Relaxed structures from a DFT study of randomly placed interstitial H atoms in CuAl2 (I4/mcm); 2.9 per 100 lattice sites

They can include metastable forms, forms that only their symmetry keeps from distorting, and reference structures, such as a clean host or a free molecule. Many lattices were held, and may come from another functional. Learned potentials proposed many of the starting structures, and made any amorphous part.

A periodic cell (140 Al, 70 Cu and 6 H atoms), relaxed in PBEsol with the lattice free:
216
Lattice="-12.0042 -5.997 4.8392 -6.0187 12.0091 -4.8615 -3.0197 -9.0197 -12.1731" pbc="T T T"
Cu -9.038 2.976 -15.796
Al -8.083 -0.962 -14.55
Al -9.998 0.941 -14.59
Cu -9.046 -3.017 -13.384
Cu -12.042 -0.003 -13.38
Cu -9.033 2.983 -13.368
Al -8.074 -5.064 -12.169
Al -13.872 -4.845 -12.187
Al -17.085 -3.967 -12.176
Al -11.069 -3.961 -12.178
Al -6.991 -2.06 -12.161
Al -9.999 -0.969 -12.173
Al -8.083 0.945 -12.151
Al -11.081 2.036 -12.162
Al -9.987 5.017 -12.163
Al -3.98 -6.987 -12.129
Al -5.071 -3.974 -12.111
Al -18.995 -2.054 -12.136
Al -12.997 -2.033 -12.125
Al -16.006 -0.98 -12.141
Al -14.081 0.946 -12.141
Cu -9.014 -9.013 -10.986
Cu -18.028 -6.003 -10.955
Cu -12.031 -6.021 -10.972
Cu -9.043 -3.014 -10.961
Cu -6.034 -6.035 -10.946
Cu -15.047 -3.025 -10.941
Cu -12.026 -0.008 -10.945
Cu -6.028 0 -10.941
Cu -9.033 2.994 -10.943
Al -10.194 -10.847 -9.775
Al -12.998 -9.97 -9.766
Al -6.974 -9.977 -9.755
Al -11.074 -8.045 -9.759
Al -9.987 -5.058 -9.759
Al -3.995 -5.068 -9.767
Al -6.984 -3.971 -9.774
Al -5.056 -2.046 -9.756
Al -8.072 -0.966 -9.781
Al -5.067 -8.072 -9.726
Al -17.075 -8.032 -9.678
Al -14.063 -6.978 -9.722
Al -8.067 -6.976 -9.746
Al -15.991 -5.059 -9.705
Al -18.991 -3.966 -9.744
Al -12.989 -3.969 -9.706
Al -17.077 -2.051 -9.731
Al -11.071 -2.057 -9.735
Al -20.09 -0.985 -9.742
Al -14.085 -0.962 -9.731
Al -9.982 0.947 -9.742
Al -15.992 0.951 -9.733
Al -12.99 2.04 -9.747
Al -6.983 2.037 -9.734
Al -11.075 3.947 -9.734
Al -8.078 5.04 -9.721
Cu -12.018 -12.029 -8.534
Cu -15.015 -9.019 -8.523
Cu -9.004 -9.023 -8.542
Cu -18.045 -5.998 -8.516
Cu -12.02 -6.007 -8.537
Cu -6.028 -6.015 -8.52
Cu -15.032 -3.006 -8.515
Cu -9.019 -3.02 -8.536
Cu -18.031 -0.008 -8.508
Cu -12.027 -0.005 -8.532
Cu -6.01 -0.004 -8.522
Cu -15.033 2.993 -8.523
Cu -9.023 2.991 -8.524
Cu -6.031 5.996 -8.517
Al -9.971 -6.97 -7.368
Al -14.055 -11.063 -7.327
Al -11.055 -9.982 -7.31
Al -12.973 -8.058 -7.347
Al -6.978 -8.059 -7.313
Al -15.984 -6.967 -7.311
Al -14.069 -5.059 -7.313
Al -8.067 -5.059 -7.312
Al -4.846 -4.182 -7.29
Al -17.078 -3.956 -7.31
Al -11.059 -3.974 -7.318
H -6.018 -3.013 -7.314
Al -18.993 -2.052 -7.314
Al -12.975 -2.059 -7.325
Al -7.186 -1.839 -7.309
Al -15.99 -0.963 -7.308
Al -9.989 -0.956 -7.329
Al -3.97 -0.959 -7.291
Al -14.065 0.96 -7.32
Al -8.061 0.973 -7.301
Al -17.081 2.047 -7.276
Al -11.065 2.046 -7.315
Al -5.059 2.038 -7.314
Al -12.987 3.952 -7.314
Al -6.973 3.953 -7.306
Al -9.972 5.044 -7.314
Al -8.055 6.962 -7.291
Al -2.041 -5.06 -7.233
Cu -12.011 -12.019 -6.084
Cu -15.011 -8.999 -6.097
Cu -9.016 -9.016 -6.101
Cu -12.028 -6.012 -6.11
Cu -6.025 -6.017 -6.082
Cu -15.026 -3.006 -6.107
Cu -9.019 -3.015 -6.097
Cu -3.024 -2.996 -6.053
Cu -18.032 -0.011 -6.088
Cu -12.017 -0.005 -6.124
Cu -6.007 -0.004 -6.082
Cu -15.022 3.005 -6.106
Cu -9.015 3.004 -6.104
Cu -12.023 5.996 -6.111
Cu -6.007 5.996 -6.095
Cu -9.007 9.013 -6.087
Al -13.192 -10.185 -4.867
H -12.017 -9.017 -4.894
Al -10.848 -7.841 -4.889
Al -14.059 -6.966 -4.886
Al -8.044 -6.961 -4.878
Al -15.976 -5.056 -4.902
Al -9.971 -5.036 -4.885
Al -12.98 -3.971 -4.895
Al -17.073 -2.051 -4.889
Al -11.061 -2.051 -4.902
Al -14.073 -0.952 -4.914
Al -2.058 -0.952 -4.852
Al -15.987 0.961 -4.899
Al -9.964 0.958 -4.902
Al -3.974 0.968 -4.874
Al -18.987 2.052 -4.876
Al -12.969 2.057 -4.912
Al -6.957 2.06 -4.884
Al -17.075 3.971 -4.883
Al -11.057 3.964 -4.892
Al -5.049 3.965 -4.873
Al -8.05 5.049 -4.882
Al -14.069 5.062 -4.901
Al -9.973 6.963 -4.927
Al -6.984 8.063 -4.866
Al -3.969 -5.053 -4.815
Al -6.976 -3.969 -4.847
Al -5.058 -2.042 -4.818
Al -8.057 -0.955 -4.835
Cu -15.02 -8.991 -3.657
Cu -12.025 -6.01 -3.671
Cu -6.012 -6.02 -3.658
Cu -15.024 -3.01 -3.699
Cu -9.023 -3.003 -3.675
Cu -12.01 0.001 -3.72
Cu -6.01 0.018 -3.655
Cu -15.027 3.022 -3.696
Cu -9.004 3.004 -3.683
Cu -3.012 2.998 -3.656
Cu -12.032 6.022 -3.688
Cu -9.016 9.016 -3.658
Cu -3 -3.003 -3.636
Cu -6.012 6 -3.647
Al -14.057 0.97 -2.554
Al -14.064 -5.049 -2.467
Al -8.058 -5.05 -2.454
Al -11.068 -3.958 -2.472
Al -12.973 -2.04 -2.54
Al -6.969 -2.035 -2.454
Al -15.973 -0.953 -2.508
Al -9.973 -0.946 -2.481
Al -8.056 0.97 -2.456
Al -17.063 2.053 -2.508
Al -11.059 2.058 -2.513
Al -12.984 3.978 -2.495
Al -15.971 5.042 -2.458
Al -9.973 5.033 -2.498
Al -14.049 6.961 -2.454
Al -12.982 -8.044 -2.415
Al -9.973 -6.959 -2.419
Al -5.053 -3.955 -2.436
Al -0.955 -2.041 -2.437
Al -3.955 -0.943 -2.438
Al -2.047 0.959 -2.425
Al -5.051 2.057 -2.437
Al -6.974 3.961 -2.445
Al -3.991 5.046 -2.395
Al -8.043 6.957 -2.44
Al -10.847 7.836 -2.443
Cu -15.033 -2.999 -1.275
Cu -9.017 -2.996 -1.266
Cu -12.006 0.025 -1.289
Cu -15.014 3.018 -1.257
Cu -12.019 -6 -1.243
Cu -6.01 0.017 -1.238
Cu -9.018 3.004 -1.246
Cu -3.011 2.981 -1.199
Cu -12.038 6.008 -1.227
Al -9.973 -5.037 -0.073
Al -12.966 -3.973 -0.067
Al -6.968 -3.953 -0.074
Al -11.028 -2.032 -0.07
Al -5.036 -2.031 -0.052
Al -13.83 -1.188 -0.086
Al -8.063 -0.943 -0.071
Al -2.041 -0.956 0.006
H -14.982 0.032 -0.014
Al -9.976 0.969 -0.041
Al -3.963 0.953 -0.008
Al -16.2 1.185 -0.025
Al -13.197 1.826 -0.032
Al -6.971 2.051 -0.017
H -12.025 2.998 -0.02
Al -17.057 3.992 -0.015
Cu -12.019 -5.996 1.19
Cu -9.006 -3 1.169
Cu -11.999 0.009 1.19
Al -10.833 -4.172 2.418
H -12.01 -2.999 2.381
H -6.005 -3.002 2.418
Al -13.185 -1.822 2.458
Cu -12.014 -6.001 3.638

A periodic cell (140 Al, 70 Cu and 6 H atoms), relaxed in PBEsol with the lattice free:
216
Lattice="-2.9279 -3.0875 -12.2219 -2.9889 -15.028 2.3588 -14.9475 3.0345 2.5328" pbc="T T T"
Cu -5.909 -6.081 -11.01
Cu -8.903 -3.077 -10.967
Cu -2.945 -3.095 -10.976
Al -6.881 -16.082 -9.796
Al -7.944 -13.044 -9.772
Al -6.875 -10.054 -9.805
Al -4.971 -8.119 -9.805
Al -7.933 -7.038 -9.806
Al -3.894 -5.118 -9.767
Al -6.877 -4.035 -9.778
Al -9.853 -11.116 -9.75
Al -10.736 -7.911 -9.749
Al -9.851 -5.096 -9.744
Al -12.861 -4.023 -9.722
Al -10.946 -2.099 -9.688
Al -4.972 -2.11 -9.74
Al -13.936 -1.014 -9.713
Cu -8.914 -15.108 -8.573
Cu -5.927 -12.082 -8.593
Cu -8.903 -9.08 -8.553
Cu -5.936 -6.072 -8.571
Cu -11.905 -12.101 -8.54
Cu -14.89 -9.072 -8.507
Cu -17.888 -6.065 -8.497
Cu -11.91 -6.068 -8.517
Cu -8.908 -3.072 -8.527
Cu -2.941 -3.067 -8.545
Cu -14.893 -3.047 -8.494
Al -6.886 -14.127 -7.371
Al -7.964 -11.113 -7.36
Al -4.982 -10.029 -7.393
Al -3.9 -7.024 -7.379
Al -10.946 -16.061 -7.347
Al -18.832 -14.121 -7.264
Al -12.861 -14.129 -7.301
Al -15.852 -13.054 -7.334
Al -9.872 -13.05 -7.302
Al -19.912 -11.106 -7.269
Al -13.944 -11.119 -7.268
Al -10.941 -10.05 -7.313
Al -16.929 -10.033 -7.311
Al -18.833 -8.099 -7.273
Al -12.856 -8.112 -7.273
Al -6.883 -8.102 -7.343
Al -15.858 -7.024 -7.3
Al -9.867 -7.022 -7.283
Al -13.946 -5.088 -7.301
Al -7.96 -5.099 -7.329
Al -16.938 -4.011 -7.296
Al -10.959 -4.011 -7.322
Al -4.98 -4.018 -7.346
Al -12.874 -2.081 -7.267
Al -6.88 -2.098 -7.299
Al -15.863 -1.007 -7.253
Al -9.881 -1.011 -7.294
Cu -5.941 -12.065 -6.173
Cu -14.912 -15.079 -6.125
Cu -8.918 -15.089 -6.137
Cu -17.873 -12.065 -6.088
Cu -11.907 -12.074 -6.094
Cu -14.912 -9.059 -6.082
Cu -8.915 -9.069 -6.122
Cu -17.885 -6.041 -6.072
Cu -11.914 -6.045 -6.097
Cu -5.924 -6.049 -6.138
Cu -14.924 -3.046 -6.068
Cu -8.92 -3.044 -6.104
Cu -2.958 -3.049 -6.11
Cu -11.914 -0.018 -6.056
Al -6.889 -16.046 -4.955
Al -4.991 -14.116 -5.016
Al -3.912 -11.09 -4.975
Al -16.937 -14.105 -4.892
Al -10.958 -14.111 -4.902
Al -19.924 -13.029 -4.882
Al -13.955 -13.024 -4.91
Al -7.972 -13.032 -4.941
Al -15.857 -11.094 -4.862
Al -9.879 -11.102 -4.889
Al -18.844 -10.013 -4.866
Al -12.872 -10.016 -4.884
Al -6.892 -10.019 -4.935
Al -16.943 -8.08 -4.854
Al -10.964 -8.085 -4.899
Al -4.981 -8.081 -4.941
Al -13.961 -7 -4.889
Al -7.966 -7.011 -4.923
Al -9.877 -5.083 -4.924
Al -3.903 -5.082 -4.896
Al -12.884 -3.996 -4.89
Al -6.894 -4 -4.903
Al -10.965 -2.064 -4.894
Al -4.989 -2.079 -4.867
Al -13.959 -0.99 -4.882
Al -7.979 -0.99 -4.885
Al -15.864 -5.067 -4.843
Al -16.942 -2.062 -4.813
Al -15.865 0.936 -4.796
Cu -8.92 -15.068 -3.715
Cu -17.897 -12.063 -3.667
Cu -11.931 -12.058 -3.677
Cu -5.953 -12.057 -3.745
Cu -14.9 -9.038 -3.662
Cu -8.931 -9.046 -3.707
Cu -2.961 -9.036 -3.738
Cu -11.951 -6.039 -3.671
Cu -5.942 -6.036 -3.706
Cu -8.931 -3.003 -3.676
Cu -2.958 -3.032 -3.665
Cu -17.903 -6.019 -3.646
Cu -14.908 -3.026 -3.63
Cu -11.928 -0.021 -3.622
Al -4.999 -10.005 -2.551
Al -5.006 -16.045 -2.534
Al -12.885 -14.086 -2.461
Al -6.922 -14.103 -2.489
Al -4.125 -13.23 -2.543
Al -15.874 -13.011 -2.453
Al -9.898 -13.015 -2.483
Al -7.987 -11.079 -2.502
Al -16.951 -9.999 -2.471
Al -10.982 -9.998 -2.483
Al -6.891 -8.083 -2.519
Al -15.863 -6.977 -2.47
Al -9.897 -7.009 -2.492
Al -3.927 -6.993 -2.489
Al -7.96 -5.059 -2.491
Al -2.019 -5.066 -2.458
Al -10.759 -4.2 -2.49
Al -5 -3.985 -2.473
Al -13.965 -11.071 -2.449
Al -12.89 -8.066 -2.433
Al -13.967 -5.049 -2.413
Al -16.946 -3.978 -2.416
H -11.928 -3.021 -2.351
Al -0.945 -2.063 -2.423
Al -6.915 -2.049 -2.419
Al -13.097 -1.842 -2.391
Al -15.895 -0.968 -2.375
Al -9.904 -0.971 -2.419
Al -3.931 -0.984 -2.424
Al -13.969 0.972 -2.369
Cu -8.948 -15.063 -1.285
Cu -11.941 -12.03 -1.257
Cu -5.96 -12.042 -1.29
Cu -8.963 -9.025 -1.275
Cu -2.977 -9.02 -1.276
Cu -5.955 -6.01 -1.262
Cu -17.901 -12.039 -1.231
Cu -14.925 -9.033 -1.227
Cu -11.944 -6.017 -1.212
Cu -14.933 -3.014 -1.164
Cu -8.954 -3 -1.213
Cu -2.985 -3.019 -1.225
Cu -11.929 0 -1.16
Cu -5.957 0.001 -1.204
H -2.979 -12.044 -0.228
Al -10.99 -14.078 -0.092
Al -8.002 -12.999 -0.092
Al -9.92 -11.063 -0.057
Al -6.941 -10.005 -0.084
Al -7.801 -7.178 -0.052
Al -5.018 -14.085 -0.026
Al -13.976 -12.994 -0.037
Al -15.873 -11.072 -0.021
Al -4.138 -10.864 -0.019
Al -12.894 -9.985 -0.011
Al -10.997 -8.059 -0.035
Al -4.998 -8.042 -0.039
Al -16.752 -7.837 -0.008
Al -13.957 -6.973 0.01
Al -2.03 -6.978 -0.043
Al -3.935 -5.045 -0.009
Al -6.917 -3.962 -0.036
Al -0.959 -3.974 -0.014
Al -5.014 -2.038 0.003
Al -8.006 -0.973 0.013
Al -2.037 -0.965 -0.003
H -8.969 -5.999 0.105
Al -15.878 -5.019 0.054
Al -10.144 -4.809 0.053
Al -12.939 -3.963 0.078
Al -11.005 -2.008 0.081
Al -13.986 -0.95 0.095
Al -9.934 0.963 0.073
H -17.916 -9.012 0.189
Cu -17.925 -12.04 1.234
Cu -11.953 -12.027 1.182
Cu -5.978 -12.043 1.183
Cu -14.919 -9.011 1.233
Cu -8.968 -9.026 1.196
Cu -2.975 -9.013 1.191
Cu -5.965 -6.008 1.205
Cu -11.974 -6.012 1.262
Cu -14.948 -2.981 1.292
Cu -8.952 -2.966 1.257
Cu -11.963 0.028 1.298
H -8.971 -6 2.255
Al -6.934 -14.059 2.409
Al -10.133 -13.196 2.398
Al -15.886 -12.994 2.437
H -8.965 -12.016 2.417
Al -13.958 -11.053 2.438
Al -7.791 -10.838 2.421
Al -11.007 -9.997 2.413
Al -16.757 -10.185 2.479
Al -12.924 -8.054 2.478
Al -10.135 -7.177 2.485
Al -15.891 -6.956 2.505
Al -14.003 -5.03 2.493
Al -11.017 -3.94 2.517
Al -12.914 -2.018 2.515
Al -13.999 0.99 2.533
Cu -17.931 -12.005 3.698
Cu -11.952 -12 3.654
Cu -14.946 -8.995 3.699

A periodic cell (140 Al, 70 Cu and 6 H atoms), relaxed in PBEsol with the lattice free:
216
Lattice="12.0688 -6.018 -0.0027 -2.9794 -8.9459 12.1731 -2.9751 -8.9483 -12.1742" pbc="T T T"
Cu 9.089 -14.966 -10.977
Al 7.044 -14.013 -9.757
Al 4.015 -12.91 -9.759
Al 2.088 -11.006 -9.77
Al -0.927 -9.916 -9.81
Cu 0.043 -11.958 -8.557
Cu 6.063 -11.968 -8.563
Cu -2.982 -8.963 -8.55
Cu 3.049 -8.961 -8.553
Cu 3.061 -14.941 -8.528
Al 5.113 -14.008 -7.363
Al 8.106 -12.938 -7.362
Al 4.017 -11.009 -7.363
Al 1.021 -9.909 -7.368
Al 7.016 -9.926 -7.373
Al -0.912 -8 -7.368
Al 7.054 -15.902 -7.313
Al -0.902 -13.976 -7.31
Al 2.081 -12.907 -7.342
H -2.951 -11.928 -7.296
Al -1.772 -10.771 -7.318
Cu 6.099 -17.923 -6.084
Cu 9.087 -14.973 -6.098
Cu 3.059 -14.942 -6.092
Cu 0.045 -11.963 -6.086
Cu 6.061 -11.965 -6.131
Cu 3.048 -8.972 -6.111
Cu 0.033 -5.974 -6.108
Al 7.08 -19.973 -4.851
Al 2.111 -16.975 -4.873
Al -0.898 -15.871 -4.863
Al 5.121 -15.917 -4.866
Al 1.027 -13.98 -4.86
Al 7.056 -14.024 -4.917
Al 4.24 -13.132 -4.88
H 3.063 -11.957 -4.873
Al 1.874 -10.796 -4.869
Al 7.902 -10.818 -4.914
Al 5.069 -9.926 -4.89
Al 1.009 -8.005 -4.874
Al 7.007 -8.02 -4.891
Al -1.803 -7.131 -4.888
Al 3.997 -6.933 -4.882
Al -0.939 -3.928 -4.925
Al 8.137 -17.003 -4.828
Al -1.986 -12.889 -4.824
Al -0.943 -9.934 -4.809
H 9.081 -11.984 -4.747
Cu 6.061 -11.972 -3.659
Cu 3.042 -8.966 -3.654
Cu 9.08 -8.979 -3.681
Cu 0.043 -5.973 -3.654
Cu 6.09 -17.937 -3.641
Cu -2.943 -14.922 -3.645
Cu 3.057 -14.946 -3.641
Cu 0.061 -11.962 -3.616
Cu -2.98 -8.957 -3.627
H 9.084 -11.989 -2.577
H 6.103 -20.923 -2.45
Al 5.087 -8.025 -2.475
Al 11.12 -8.034 -2.452
Al 8.086 -6.947 -2.5
Al 3.992 -5.041 -2.453
Al 4.918 -19.758 -2.429
Al 2.1 -18.867 -2.441
Al -1.958 -16.965 -2.435
Al 4.038 -16.96 -2.424
Al -4.783 -16.072 -2.438
Al 1.021 -15.877 -2.429
Al 7.035 -15.921 -2.413
Al -0.906 -13.98 -2.414
Al 5.092 -14.011 -2.383
Al 7.899 -13.141 -2.4
Al -3.926 -12.877 -2.414
Al 2.1 -12.904 -2.384
Al -1.994 -10.992 -2.399
Al 4.03 -10.996 -2.442
Al 10.258 -10.823 -2.43
Al 1 -9.908 -2.374
Al 7.014 -9.925 -2.442
Al -0.923 -8.02 -2.379
Al 2.066 -6.941 -2.432
Al 1.001 -3.931 -2.442
Cu 3.085 -20.924 -1.226
Cu 0.073 -17.914 -1.226
Cu 6.096 -17.939 -1.197
Cu 3.065 -14.952 -1.196
Cu -2.951 -14.915 -1.205
Cu 0.044 -11.95 -1.182
Cu 6.076 -11.961 -1.187
Cu -2.972 -8.951 -1.178
Cu 3.048 -8.954 -1.204
Cu 9.057 -8.999 -1.229
Cu 0.028 -5.979 -1.206
Cu 6.032 -5.991 -1.24
Cu 3.027 -2.997 -1.24
Al 5.132 -21.874 0.014
Al 1.036 -19.958 -0.018
Al 7.073 -19.976 0.036
Al -1.976 -18.855 -0.021
Al 4.038 -18.875 0.041
Al -3.904 -16.957 0.032
Al 2.115 -16.982 0.005
Al 8.132 -17.002 0.013
Al -0.902 -15.876 -0.007
Al 5.117 -15.896 0.019
Al 1.02 -13.988 0.02
Al -1.998 -12.884 0.013
Al 4.014 -12.928 0.028
Al 2.07 -11.009 0.029
Al 8.109 -11.027 0.048
Al 4.874 -10.14 0.029
Al -0.928 -9.909 0.028
H 6.046 -8.975 0.001
Al 1.006 -8.009 0.012
Al 7.228 -7.816 -0.017
Al -2.021 -6.912 0.048
Al 4.002 -6.93 0.003
Al 10.038 -6.95 -0.019
Al 2.077 -5.038 -0.011
Al 8.092 -5.04 -0.015
Al 5.068 -3.959 -0.021
Al -0.957 -3.934 0.036
Al 0.976 -2.044 -0.026
Al 7.046 -14.005 0.075
Cu 3.078 -20.918 1.202
Cu 0.066 -17.915 1.198
Cu 6.088 -17.929 1.228
Cu -2.939 -14.917 1.219
Cu 3.067 -14.945 1.233
Cu 0.04 -11.947 1.242
Cu -2.973 -8.963 1.245
Cu 3.04 -8.957 1.245
Cu 9.054 -8.982 1.22
Cu 0.04 -5.985 1.221
Cu 6.039 -5.995 1.212
Cu 3.031 -3.002 1.182
Cu 6.064 -11.962 1.26
Al 5.136 -19.976 2.423
Al 2.105 -18.877 2.41
Al -1.976 -16.96 2.411
Al 4.036 -16.978 2.436
Al -4.995 -15.862 2.427
Al 1.025 -15.879 2.426
Al 7.043 -15.897 2.443
Al -0.9 -13.982 2.44
Al -3.929 -12.88 2.43
Al 10.053 -11.027 2.395
Al 11.109 -8.055 2.391
Al -0.927 -8.01 2.444
Al 2.076 -6.926 2.447
Al 4.003 -5.033 2.415
Al 0.986 -3.938 2.384
Al 5.108 -14.005 2.453
Al 2.09 -12.904 2.45
Al 8.117 -12.924 2.456
Al -2 -10.992 2.452
Al 4.013 -11.007 2.505
Al 0.996 -9.906 2.451
Al 7.02 -9.926 2.484
Al 5.083 -8.027 2.476
Al 8.086 -6.951 2.471
Cu 6.091 -17.928 3.635
Cu -2.941 -14.916 3.632
Cu 0.039 -5.97 3.648
Cu 3.063 -14.942 3.655
Cu 6.064 -11.977 3.68
Cu 0.046 -11.942 3.662
Cu -2.977 -8.95 3.658
Cu 3.034 -8.964 3.678
Cu 9.077 -8.982 3.654
Al 7.068 -19.984 4.816
Al 2.107 -16.975 4.854
Al 8.141 -17.004 4.854
Al -0.905 -15.88 4.85
Al 5.108 -15.899 4.862
Al 1.018 -13.986 4.867
Al 7.04 -14.014 4.875
Al -1.995 -12.885 4.861
Al 4.012 -12.906 4.877
Al 2.086 -11.005 4.885
Al 8.097 -11.032 4.874
Al -0.921 -9.904 4.874
Al 5.092 -9.918 4.89
Al 1.004 -8.005 4.883
Al 7.026 -8.021 4.878
Al -2.026 -6.926 4.863
Al 3.994 -6.924 4.879
Al -1.155 -4.137 4.87
Cu 6.098 -17.934 6.054
Cu 3.065 -14.941 6.076
Cu 6.056 -11.97 6.089
Cu 0.044 -11.949 6.084
Cu -2.974 -8.954 6.073
Cu 3.042 -8.968 6.098
Cu 0.041 -5.968 6.089
Al 7.052 -15.9 7.278
Al -0.904 -13.98 7.295
Al 5.111 -14.003 7.295
Al 2.095 -12.897 7.29
Al 8.116 -12.926 7.268
Al -1.999 -10.986 7.29
Al 4.019 -11.001 7.306
Al 0.997 -9.905 7.301
Al 7.019 -9.923 7.263
Al -0.926 -8.009 7.257
Cu 9.087 -14.963 8.498
Cu 3.057 -14.925 8.499
Cu 6.066 -11.97 8.51
Cu 0.053 -11.943 8.506
Cu 3.043 -8.964 8.52
Al 7.04 -14.008 9.716
Al 4.019 -12.903 9.725
Al 2.095 -11.004 9.727
Al -0.922 -9.922 9.721
Cu 9.082 -14.965 10.941
